Relaxed surfaces of SBa5Pd4 (Immm)

Miller indices refer to the conventional cell with roughly a = 4.6 Å, b = 31.0 Å, c = 4.4 Å. A slab's termination, or an adsorbate's site, needn't be the most stable one. Unless it was free, the lattice is the bulk crystal's, which may come from another functional.

A (010) slab (5 Ba, 4 Pd and 1 S atoms), relaxed in r2SCAN:
10
Lattice="4.4287 0 0 0 4.5953 0 0 0 28.6518" pbc="T T F"
Ba 2.214 0 7.814
Pd 0 2.298 8.745
Pd 0 0 10.342
Ba 2.214 2.298 11.163
Ba 0 0 14.326
S 2.214 2.298 14.326
Ba 2.214 2.298 17.489
Pd 0 0 18.31
Pd 0 2.298 19.906
Ba 2.214 0 20.838
